Relaxed surfaces of Cm2MoO6 (P2/c)

Miller indices refer to the conventional cell with roughly a = 7.8 Å, b = 5.5 Å, c = 11.6 Å, beta = 103.7°. A slab's termination, or an adsorbate's site, needn't be the most stable one. Unless it was free, the lattice is the bulk crystal's, which may come from another functional.

A (013) slab with OH added as an adsorbate (Cm24HMo12O73, net moment 1 μB), relaxed in r2SCAN+U with the first 35 atoms held:
110
Lattice="7.7812 0 0 -2.7535 19.9543 0 0 0 24.6282" pbc="T T F"
O 3.124 0.424 6.54
O 2.328 14.76 6.633
O 1.652 10.643 6.997
O 1.055 17.61 7.051
O 6.594 1.612 7.237
O 0.282 3.887 7.199
O 5.258 17.492 7.241
O 6.412 7.327 7.258
O -0.845 13.96 7.345
O 2.811 7.659 7.43
O 4.274 9.859 7.415
O 5.045 3.821 7.463
O 4.057 12.632 7.617
Cm 1.429 13.124 7.597
Cm 3.16 16.486 7.674
Cm -0.74 16.327 7.814
Mo 1.085 19.367 7.778
Mo 2.629 9.457 7.888
O 2.902 19.043 7.939
Cm 2.749 2.69 8.029
Mo 6.641 3.176 8.023
Cm 0.642 6.339 7.958
Cm -2.658 19.635 7.969
Cm 4.708 6.202 8.199
Cm 6.447 9.325 8.283
Mo 5.509 13.217 8.345
O 2.522 4.912 8.617
O 0.778 8.57 8.621
O -1.196 11.714 8.582
O 4.947 15.019 8.632
O 1.015 1.647 8.814
O -0.348 18.757 8.829
O 4.027 0.95 8.932
O 6.715 5.204 8.979
O 1.546 15.35 9.07
O 2.682 10.068 9.636
O 5.088 8.084 9.671
O 6.395 2.703 9.875
O 1.246 12.891 9.956
O -0.626 16.059 10.078
O 3.686 17.07 10.247
O 1.296 6.321 10.286
O 5.242 13.069 10.264
O 5.07 19.383 10.274
O 2.957 3.067 10.369
O 4.244 5.456 10.45
Mo 2.505 4.919 10.637
O -0.844 9.584 10.664
Mo 1.266 14.964 10.819
O 2.105 19.073 10.824
Cm 1.257 8.586 10.91
Cm 3.141 12.015 11.048
Cm 5.186 15.395 11.002
Cm 4.649 1.546 11.077
Cm 0.649 1.716 11.051
Cm -0.655 11.838 11.082
Cm -0.168 18.111 11.116
Cm 6.487 4.971 11.224
O 2.921 14.433 11.296
Mo 3.757 18.539 11.305
O 0.86 3.971 11.43
Mo 5.291 8.632 11.477
O 3.539 8.1 11.652
O 4.853 10.501 11.715
O 6.541 7.266 11.816
O 2.547 0.473 11.86
O -0.032 14.102 11.858
O 1.335 16.434 11.869
O -2.134 17.433 12.052
O 6.539 0.636 12.155
O 1.376 10.798 12.281
O 2.674 5.439 12.436
O 5.126 3.507 12.59
O 3.469 18.139 13.058
O 1.161 8.23 13.185
O 3.731 12.588 13.186
O -0.998 11.893 13.33
O 5.366 14.73 13.29
O 1.236 1.837 13.535
O 7.08 4.969 13.478
O 5.3 8.69 13.461
O 0.089 18.471 13.49
Mo 2.283 0.319 13.78
Cm 3.064 7.292 13.812
Cm 1.395 4.203 13.887
Mo 1.169 10.386 14.133
Cm 5.018 10.872 14.077
O 4.836 6.15 14.153
Cm -0.101 13.856 14.166
O 2.12 14.446 14.189
Cm -0.694 7.125 14.264
Mo 3.939 14.128 14.347
Cm -2.017 17.164 14.31
Mo 5.332 4.092 14.352
Cm 6.344 0.334 14.51
O 3.723 0.915 14.521
Cm 1.854 16.991 14.451
O 2.763 9.727 14.658
O -1.902 19.529 14.772
O 3.689 3.89 14.912
O 1.458 6.208 14.853
O -0.236 9.609 14.906
O 1.192 11.933 14.941
O -0.245 15.995 14.89
O 6.17 2.659 14.999
O 3.975 15.872 15.08
O 2.662 18.681 15.523
O 4.66 13.104 15.572
O 6.381 5.177 15.852
H 5.875 5.212 16.673

A (013) slab with OH added as an adsorbate (Cm24HMo12O73, net moment 0.3 μB), relaxed in r2SCAN+U with the first 35 atoms held:
110
Lattice="7.7812 0 0 -2.7535 19.9543 0 0 0 24.6282" pbc="T T F"
O 3.124 0.424 6.54
O 2.328 14.76 6.633
O 1.652 10.643 6.997
O 1.055 17.61 7.051
O 6.594 1.612 7.237
O 0.282 3.887 7.199
O 5.258 17.492 7.241
O 6.412 7.327 7.258
O -0.845 13.96 7.345
O 2.811 7.659 7.43
O 4.274 9.859 7.415
O 5.045 3.821 7.463
O 4.057 12.632 7.617
Cm 1.429 13.124 7.597
Cm 3.16 16.486 7.674
Cm -0.74 16.327 7.814
Mo 1.085 19.367 7.778
Mo 2.629 9.457 7.888
O 2.902 19.043 7.939
Cm 2.749 2.69 8.029
Mo 6.641 3.176 8.023
Cm 0.642 6.339 7.958
Cm -2.658 19.635 7.969
Cm 4.708 6.202 8.199
Cm 6.447 9.325 8.283
Mo 5.509 13.217 8.345
O 2.522 4.912 8.617
O 0.778 8.57 8.621
O -1.196 11.714 8.582
O 4.947 15.019 8.632
O 1.015 1.647 8.814
O -0.348 18.757 8.829
O 4.027 0.95 8.932
O 6.715 5.204 8.979
O 1.546 15.35 9.07
O 2.672 10.062 9.633
O 5.049 8.099 9.655
O 6.406 2.711 9.867
O 1.249 12.892 9.951
O -0.623 16.059 10.075
O 3.696 17.06 10.242
O 1.279 6.33 10.26
O 5.242 13.066 10.262
O 5.072 19.379 10.269
O 2.997 3.077 10.361
O 4.261 5.455 10.443
Mo 2.512 4.924 10.629
O -0.866 9.581 10.638
Mo 1.27 14.965 10.819
O 2.113 19.071 10.822
Cm 1.222 8.573 10.929
Cm 0.653 1.699 11.049
Cm 5.195 15.39 11.007
Cm 4.661 1.553 11.081
Cm -0.648 11.837 11.074
Cm 3.134 12.011 11.058
Cm -0.159 18.109 11.112
Cm 6.521 4.97 11.22
O 0.878 3.953 11.342
O 2.923 14.429 11.298
Mo 3.758 18.527 11.302
Mo 5.262 8.623 11.464
O 3.512 8.105 11.661
O 4.845 10.484 11.729
O 2.557 0.473 11.849
O 6.517 7.266 11.767
O -0.031 14.102 11.853
O 1.338 16.432 11.871
O -2.11 17.43 12.052
O 6.556 0.621 12.168
O 1.363 10.82 12.245
O 2.629 5.482 12.402
O 5.199 3.45 12.536
O 3.483 18.099 13.039
O 1.044 8.31 13.138
O 3.744 12.595 13.191
O -1.014 11.897 13.316
O 5.374 14.74 13.298
O -0.564 4.972 13.357
O 1.255 1.858 13.511
O 5.275 8.653 13.474
O 0.109 18.487 13.491
Mo 2.306 0.332 13.767
Cm 1.435 4.209 13.86
O 4.928 5.968 13.887
Cm 3.071 7.365 13.858
Mo 1.124 10.359 14.101
Cm 5.026 10.863 14.086
Cm -0.693 7.109 14.222
Cm -0.095 13.866 14.159
O 2.127 14.459 14.193
Mo 5.278 4.144 14.295
Mo 3.943 14.134 14.349
Cm -2.014 17.183 14.308
Cm 6.383 0.461 14.504
O 3.753 0.933 14.493
Cm 1.877 17.027 14.464
O 2.73 9.719 14.641
O 3.648 3.784 14.828
O -1.883 19.563 14.76
O 1.408 6.174 14.86
O -0.286 9.637 14.924
O 1.178 11.923 14.887
O -0.229 16.016 14.877
O 6.296 2.799 15.001
O 3.98 15.888 15.081
O 2.709 18.747 15.475
O 4.658 13.115 15.579
O 6.171 5.282 15.815
H 6.699 4.722 16.394

A (013) slab with O added as an adsorbate (Cm24Mo12O73), relaxed in r2SCAN+U with the first 35 atoms held:
109
Lattice="7.7812 0 0 -2.7535 19.9543 0 0 0 24.6282" pbc="T T F"
O 3.124 0.424 6.54
O 2.328 14.76 6.633
O 1.652 10.643 6.997
O 1.055 17.61 7.051
O 6.594 1.612 7.237
O 0.282 3.887 7.199
O 5.258 17.492 7.241
O 6.412 7.327 7.258
O -0.845 13.96 7.345
O 2.811 7.659 7.43
O 4.274 9.859 7.415
O 5.045 3.821 7.463
O 4.057 12.632 7.617
Cm 1.429 13.124 7.597
Cm 3.16 16.486 7.674
Cm -0.74 16.327 7.814
Mo 1.085 19.367 7.778
Mo 2.629 9.457 7.888
O 2.902 19.043 7.939
Cm 2.749 2.69 8.029
Mo 6.641 3.176 8.023
Cm 0.642 6.339 7.958
Cm -2.658 19.635 7.969
Cm 4.708 6.202 8.199
Cm 6.447 9.325 8.283
Mo 5.509 13.217 8.345
O 2.522 4.912 8.617
O 0.778 8.57 8.621
O -1.196 11.714 8.582
O 4.947 15.019 8.632
O 1.015 1.647 8.814
O -0.348 18.757 8.829
O 4.027 0.95 8.932
O 6.715 5.204 8.979
O 1.546 15.35 9.07
O 2.683 10.075 9.635
O 5.038 8.096 9.664
O 6.408 2.703 9.873
O 1.226 12.909 9.963
O -0.63 16.051 10.082
O 1.311 6.321 10.303
O 5.225 13.061 10.261
O 3.687 17.065 10.288
O 5.053 19.396 10.275
O 2.966 3.077 10.374
O 4.265 5.468 10.439
Mo 2.532 4.93 10.651
O -0.877 9.559 10.663
Mo 1.247 14.929 10.81
Cm 1.258 8.597 10.917
O 2.128 19.063 10.857
Cm 0.679 1.719 11.048
Cm 5.182 15.391 11.015
Cm 4.672 1.52 11.07
Cm -0.68 11.816 11.086
Cm 3.122 12.004 11.056
Cm -0.169 18.09 11.124
Cm 6.519 4.94 11.208
O 2.908 14.419 11.301
Mo 3.785 18.535 11.348
O 0.873 3.989 11.442
Mo 5.242 8.602 11.464
O 3.51 8.073 11.681
O 4.817 10.457 11.745
O 2.565 0.447 11.784
O 6.473 7.227 11.813
O -0.075 14.096 11.846
O 1.325 16.4 11.892
O -2.175 17.466 12.087
O 6.596 0.663 12.198
O 1.339 10.828 12.254
O 5.097 3.474 12.493
O 2.74 5.445 12.457
O 1.066 8.327 13.149
O 3.435 18.207 13.119
O 3.646 12.52 13.209
O -1.077 11.894 13.306
O 5.301 14.645 13.256
O 0.146 18.479 13.447
O 1.379 1.891 13.458
O 7.024 4.976 13.496
O 5.245 8.616 13.505
Mo 2.404 0.355 13.717
Cm 1.352 4.226 13.847
Cm 3.073 7.333 13.926
Mo 1.122 10.351 14.104
Cm 4.992 10.822 14.099
O 2.03 14.433 14.137
Mo 5.174 4.077 14.24
Cm -0.644 7.197 14.172
Cm -0.195 13.843 14.163
Mo 3.877 14.092 14.309
Cm 1.739 16.862 14.325
O 3.937 0.9 14.368
Cm -2.152 17.297 14.4
Cm 6.361 0.429 14.537
O 3.54 3.675 14.739
O 4.988 5.876 14.692
O 2.72 9.717 14.674
O -0.328 16.013 14.849
O -1.711 19.669 14.756
O 1.374 6.222 14.881
O -0.305 9.637 14.917
O 1.128 11.915 14.884
O 3.876 15.854 14.982
O 6.19 2.9 15.111
O 4.61 13.117 15.565
O 2.563 18.63 15.643
O 4.021 18.59 15.812

A (013) slab with O added as an adsorbate (Cm24Mo12O73, net moment 0.5 μB), relaxed in r2SCAN+U with the first 35 atoms held:
109
Lattice="7.7812 0 0 -2.7535 19.9543 0 0 0 24.6282" pbc="T T F"
O 3.124 0.424 6.54
O 2.328 14.76 6.633
O 1.652 10.643 6.997
O 1.055 17.61 7.051
O 6.594 1.612 7.237
O 0.282 3.887 7.199
O 5.258 17.492 7.241
O 6.412 7.327 7.258
O -0.845 13.96 7.345
O 2.811 7.659 7.43
O 4.274 9.859 7.415
O 5.045 3.821 7.463
O 4.057 12.632 7.617
Cm 1.429 13.124 7.597
Cm 3.16 16.486 7.674
Cm -0.74 16.327 7.814
Mo 1.085 19.367 7.778
Mo 2.629 9.457 7.888
O 2.902 19.043 7.939
Cm 2.749 2.69 8.029
Mo 6.641 3.176 8.023
Cm 0.642 6.339 7.958
Cm -2.658 19.635 7.969
Cm 4.708 6.202 8.199
Cm 6.447 9.325 8.283
Mo 5.509 13.217 8.345
O 2.522 4.912 8.617
O 0.778 8.57 8.621
O -1.196 11.714 8.582
O 4.947 15.019 8.632
O 1.015 1.647 8.814
O -0.348 18.757 8.829
O 4.027 0.95 8.932
O 6.715 5.204 8.979
O 1.546 15.35 9.07
O 2.673 10.06 9.633
O 5.048 8.101 9.655
O 6.408 2.711 9.867
O 1.251 12.892 9.947
O -0.623 16.058 10.076
O 3.694 17.064 10.247
O 1.285 6.338 10.253
O 5.244 13.068 10.261
O 5.074 19.379 10.267
O 2.999 3.077 10.36
O 4.261 5.457 10.441
Mo 2.511 4.927 10.629
O -0.861 9.583 10.632
Mo 1.271 14.965 10.819
O 2.115 19.069 10.83
Cm 1.221 8.574 10.922
Cm 0.659 1.701 11.049
Cm 5.192 15.392 11.004
Cm 4.665 1.56 11.085
Cm -0.645 11.836 11.07
Cm 3.135 12.011 11.053
Cm -0.158 18.108 11.112
Cm 6.513 4.961 11.23
O 0.883 3.957 11.338
O 2.924 14.428 11.296
Mo 3.763 18.533 11.307
Mo 5.261 8.626 11.462
O 3.514 8.111 11.664
O 4.849 10.486 11.722
O 6.528 7.268 11.757
O 2.558 0.467 11.851
O -0.027 14.099 11.853
O 1.341 16.431 11.871
O -2.118 17.432 12.053
O 6.565 0.62 12.163
O 1.365 10.83 12.241
O 2.619 5.496 12.399
O 5.201 3.453 12.52
O 1.046 8.321 13.124
O 3.481 18.123 13.056
O 3.749 12.591 13.184
O -1.004 11.884 13.316
O 5.377 14.734 13.292
O -0.559 4.927 13.368
O 1.278 1.86 13.518
O 5.282 8.66 13.471
O 0.105 18.473 13.489
O 4.895 5.966 13.717
Mo 2.309 0.325 13.768
Cm 1.452 4.212 13.869
Cm 3.056 7.387 13.868
Mo 1.118 10.369 14.096
Cm 5.027 10.864 14.087
Cm -0.706 7.105 14.178
Cm -0.093 13.855 14.159
O 2.131 14.45 14.188
Mo 5.293 4.07 14.329
Mo 3.948 14.128 14.345
Cm -2.006 17.172 14.308
Cm 6.372 0.382 14.506
O 3.767 0.904 14.492
Cm 1.874 17.003 14.458
O 2.727 9.729 14.635
O 3.631 3.746 14.798
O 1.39 6.175 14.846
O -1.883 19.552 14.756
O -0.284 9.636 14.916
O 1.177 11.927 14.896
O -0.228 16.001 14.88
O 6.282 2.735 15.011
O 3.986 15.877 15.077
O 2.701 18.699 15.506
O 5.866 5.421 15.553
O 4.668 13.104 15.571

A (013) slab with O added as an adsorbate (Cm24Mo12O73, net moment 1.5 μB), relaxed in r2SCAN+U with the first 35 atoms held:
109
Lattice="7.7812 0 0 -2.7535 19.9543 0 0 0 24.6282" pbc="T T F"
O 3.124 0.424 6.54
O 2.328 14.76 6.633
O 1.652 10.643 6.997
O 1.055 17.61 7.051
O 6.594 1.612 7.237
O 0.282 3.887 7.199
O 5.258 17.492 7.241
O 6.412 7.327 7.258
O -0.845 13.96 7.345
O 2.811 7.659 7.43
O 4.274 9.859 7.415
O 5.045 3.821 7.463
O 4.057 12.632 7.617
Cm 1.429 13.124 7.597
Cm 3.16 16.486 7.674
Cm -0.74 16.327 7.814
Mo 1.085 19.367 7.778
Mo 2.629 9.457 7.888
O 2.902 19.043 7.939
Cm 2.749 2.69 8.029
Mo 6.641 3.176 8.023
Cm 0.642 6.339 7.958
Cm -2.658 19.635 7.969
Cm 4.708 6.202 8.199
Cm 6.447 9.325 8.283
Mo 5.509 13.217 8.345
O 2.522 4.912 8.617
O 0.778 8.57 8.621
O -1.196 11.714 8.582
O 4.947 15.019 8.632
O 1.015 1.647 8.814
O -0.348 18.757 8.829
O 4.027 0.95 8.932
O 6.715 5.204 8.979
O 1.546 15.35 9.07
O 2.673 10.064 9.632
O 5.044 8.101 9.656
O 6.41 2.712 9.866
O 1.247 12.892 9.948
O -0.623 16.055 10.076
O 3.694 17.064 10.248
O 1.282 6.332 10.262
O 5.243 13.067 10.261
O 5.073 19.378 10.268
O 2.999 3.08 10.363
O 4.264 5.461 10.441
Mo 2.519 4.928 10.633
O -0.866 9.579 10.637
Mo 1.268 14.963 10.818
O 2.113 19.068 10.828
Cm 1.224 8.579 10.92
Cm 5.191 15.391 11.004
Cm 4.666 1.558 11.083
Cm 0.658 1.699 11.051
Cm -0.647 11.835 11.069
Cm 3.133 12.013 11.053
Cm -0.16 18.106 11.112
Cm 6.531 4.964 11.223
O 2.922 14.428 11.295
Mo 3.761 18.533 11.307
O 0.884 3.954 11.351
Mo 5.253 8.626 11.462
O 3.506 8.11 11.663
O 4.844 10.485 11.723
O 6.509 7.261 11.767
O 2.56 0.465 11.851
O -0.03 14.097 11.853
O 1.339 16.43 11.871
O -2.12 17.43 12.052
O 6.563 0.623 12.164
O 1.364 10.835 12.242
O 2.632 5.489 12.405
O 5.201 3.466 12.507
O 1.031 8.326 13.126
O 3.479 18.124 13.055
O 3.749 12.589 13.184
O -0.997 11.873 13.318
O 5.377 14.73 13.292
O -0.571 4.939 13.368
O 1.277 1.854 13.519
O 5.27 8.659 13.472
O 0.103 18.468 13.487
Mo 2.308 0.32 13.769
O 4.903 5.969 13.846
Cm 1.441 4.211 13.866
Cm 3.038 7.398 13.871
Mo 1.106 10.379 14.097
Cm 5.024 10.863 14.088
Cm -0.704 7.121 14.177
Cm -0.095 13.856 14.159
O 2.13 14.448 14.187
Mo 5.28 4.058 14.322
Mo 3.947 14.126 14.347
Cm -2.007 17.17 14.307
Cm 6.371 0.376 14.51
O 3.765 0.895 14.495
Cm 1.872 17 14.458
O 2.716 9.738 14.633
O 3.62 3.717 14.782
O 1.383 6.177 14.848
O -1.883 19.547 14.759
O -0.293 9.64 14.921
O 1.172 11.932 14.905
O -0.231 15.999 14.882
O 6.282 2.724 14.995
O 3.986 15.873 15.078
O 2.702 18.694 15.509
O 5.899 5.34 15.618
O 4.668 13.099 15.571

A (013) slab with O2H added as an adsorbate (Cm24HMo12O74), relaxed in r2SCAN+U with the first 35 atoms held:
111
Lattice="7.7812 0 0 -2.7535 19.9543 0 0 0 24.6282" pbc="T T F"
O 3.124 0.424 6.54
O 2.328 14.76 6.633
O 1.652 10.643 6.997
O 1.055 17.61 7.051
O 6.594 1.612 7.237
O 0.282 3.887 7.199
O 5.258 17.492 7.241
O 6.412 7.327 7.258
O -0.845 13.96 7.345
O 2.811 7.659 7.43
O 4.274 9.859 7.415
O 5.045 3.821 7.463
O 4.057 12.632 7.617
Cm 1.429 13.124 7.597
Cm 3.16 16.486 7.674
Cm -0.74 16.327 7.814
Mo 1.085 19.367 7.778
Mo 2.629 9.457 7.888
O 2.902 19.043 7.939
Cm 2.749 2.69 8.029
Mo 6.641 3.176 8.023
Cm 0.642 6.339 7.958
Cm -2.658 19.635 7.969
Cm 4.708 6.202 8.199
Cm 6.447 9.325 8.283
Mo 5.509 13.217 8.345
O 2.522 4.912 8.617
O 0.778 8.57 8.621
O -1.196 11.714 8.582
O 4.947 15.019 8.632
O 1.015 1.647 8.814
O -0.348 18.757 8.829
O 4.027 0.95 8.932
O 6.715 5.204 8.979
O 1.546 15.35 9.07
O 5.034 8.106 9.649
O 2.678 10.064 9.634
O 6.408 2.712 9.869
O 1.25 12.888 9.948
O -0.625 16.057 10.076
O 3.689 17.063 10.244
O 1.282 6.315 10.286
O 5.244 13.065 10.262
O 5.073 19.376 10.271
O 2.973 3.081 10.369
O 4.256 5.471 10.446
O -0.863 9.57 10.642
Mo 2.523 4.926 10.655
Mo 1.267 14.965 10.818
O 2.109 19.069 10.822
Cm 1.244 8.583 10.915
Cm 3.137 12.016 11.05
Cm 5.189 15.39 11.003
Cm 4.657 1.56 11.087
Cm 0.661 1.699 11.056
Cm -0.645 11.83 11.067
Cm -0.166 18.111 11.116
Cm 6.537 4.954 11.214
O 2.921 14.429 11.296
Mo 3.755 18.532 11.304
O 0.869 3.952 11.418
Mo 5.248 8.619 11.452
O 3.51 8.086 11.67
O 4.836 10.473 11.724
O 6.485 7.246 11.767
O 2.562 0.471 11.861
O -0.031 14.095 11.851
O 1.336 16.431 11.869
O -2.128 17.427 12.051
O 6.549 0.627 12.156
O 1.371 10.826 12.245
O 2.658 5.458 12.438
O 5.143 3.524 12.498
O 1.051 8.327 13.13
O 3.468 18.122 13.052
O 3.744 12.581 13.185
O -1.014 11.882 13.309
O 5.371 14.726 13.29
O -0.655 5.008 13.401
O 1.247 1.833 13.53
O 5.279 8.648 13.471
O 0.092 18.461 13.487
Mo 2.288 0.312 13.785
Cm 1.362 4.203 13.895
Cm 3.079 7.334 13.886
Mo 1.135 10.354 14.094
Cm 5.023 10.858 14.087
Cm -0.68 7.194 14.173
Cm -0.096 13.843 14.156
O 2.126 14.436 14.187
Mo 5.259 4.105 14.301
O 4.941 5.992 14.26
Mo 3.944 14.12 14.345
Cm -2.011 17.157 14.306
Cm 6.363 0.364 14.499
O 3.725 0.886 14.538
Cm 1.859 16.995 14.455
O 2.736 9.711 14.64
O 3.609 3.757 14.788
O -1.899 19.523 14.77
O 6.202 2.652 14.869
O 1.381 6.23 14.869
O -0.282 9.631 14.919
O 1.181 11.913 14.891
O -0.234 15.986 14.88
O 3.978 15.867 15.077
O 2.66 18.671 15.509
O 4.666 13.094 15.569
O 6.368 4.67 15.994
O 6.465 6.09 16.38
H -0.529 6.018 16.938

A (013) slab (Cm24Mo12O72), relaxed in r2SCAN+U with the first 35 atoms held:
108
Lattice="7.7812 0 0 -2.7535 19.9543 0 0 0 24.6282" pbc="T T F"
O 3.124 0.424 6.54
O 2.328 14.76 6.633
O 1.652 10.643 6.997
O 1.055 17.61 7.051
O 6.594 1.612 7.237
O 0.282 3.887 7.199
O 5.258 17.492 7.241
O 6.412 7.327 7.258
O -0.845 13.96 7.345
O 2.811 7.659 7.43
O 4.274 9.859 7.415
O 5.045 3.821 7.463
O 4.057 12.632 7.617
Cm 1.429 13.124 7.597
Cm 3.16 16.486 7.674
Cm -0.74 16.327 7.814
Mo 1.085 19.367 7.778
Mo 2.629 9.457 7.888
O 2.902 19.043 7.939
Cm 2.749 2.69 8.029
Mo 6.641 3.176 8.023
Cm 0.642 6.339 7.958
Cm -2.658 19.635 7.969
Cm 4.708 6.202 8.199
Cm 6.447 9.325 8.283
Mo 5.509 13.217 8.345
O 2.522 4.912 8.617
O 0.778 8.57 8.621
O -1.196 11.714 8.582
O 4.947 15.019 8.632
O 1.015 1.647 8.814
O -0.348 18.757 8.829
O 4.027 0.95 8.932
O 6.715 5.204 8.979
O 1.546 15.35 9.07
O 2.689 10.071 9.635
O 5.047 8.095 9.672
O 6.401 2.701 9.873
O 1.25 12.893 9.954
O -0.625 16.064 10.076
O 3.688 17.06 10.248
O 1.301 6.313 10.308
O 5.243 13.063 10.264
O 5.058 19.393 10.279
O 2.95 3.076 10.374
O 4.26 5.465 10.439
Mo 2.528 4.93 10.654
O -0.869 9.563 10.669
Mo 1.266 14.965 10.819
O 2.101 19.06 10.825
Cm 1.264 8.598 10.917
Cm 5.192 15.386 11.006
Cm 4.637 1.523 11.068
Cm 0.64 1.713 11.052
Cm -0.646 11.825 11.072
Cm 3.139 12.016 11.058
Cm -0.17 18.108 11.12
Cm 6.512 4.942 11.21
O 2.92 14.433 11.301
Mo 3.754 18.527 11.308
O 0.862 3.975 11.457
Mo 5.247 8.609 11.472
O 3.515 8.072 11.685
O 6.475 7.226 11.82
O 4.825 10.462 11.751
O -0.04 14.102 11.846
O 2.534 0.478 11.865
O 1.332 16.433 11.876
O -2.135 17.432 12.048
O 6.524 0.642 12.176
O 1.373 10.836 12.254
O 5.086 3.468 12.491
O 2.729 5.441 12.454
O 3.473 18.134 13.054
O 1.062 8.334 13.15
O 3.743 12.587 13.195
O -1.023 11.894 13.309
O 5.366 14.737 13.297
O 1.187 1.824 13.545
O 6.998 4.97 13.507
O 5.248 8.625 13.508
O 0.074 18.474 13.496
Mo 2.265 0.321 13.783
Cm 1.329 4.213 13.843
Cm 3.068 7.338 13.925
Mo 1.133 10.362 14.104
Cm 5.026 10.849 14.096
Mo 5.147 4.083 14.238
Cm -0.649 7.2 14.17
Cm -0.102 13.857 14.156
O 2.118 14.452 14.185
Mo 3.935 14.126 14.348
Cm -2.024 17.165 14.312
Cm 6.348 0.417 14.528
O 3.713 0.907 14.517
Cm 1.86 17.008 14.455
O 3.502 3.682 14.71
O 4.964 5.881 14.696
O 2.729 9.72 14.666
O -1.917 19.532 14.781
O 1.359 6.212 14.866
O -0.293 9.655 14.926
O 1.178 11.928 14.89
O -0.24 16.001 14.884
O 6.123 2.895 15.13
O 3.967 15.879 15.081
O 2.692 18.735 15.49
O 4.651 13.111 15.583
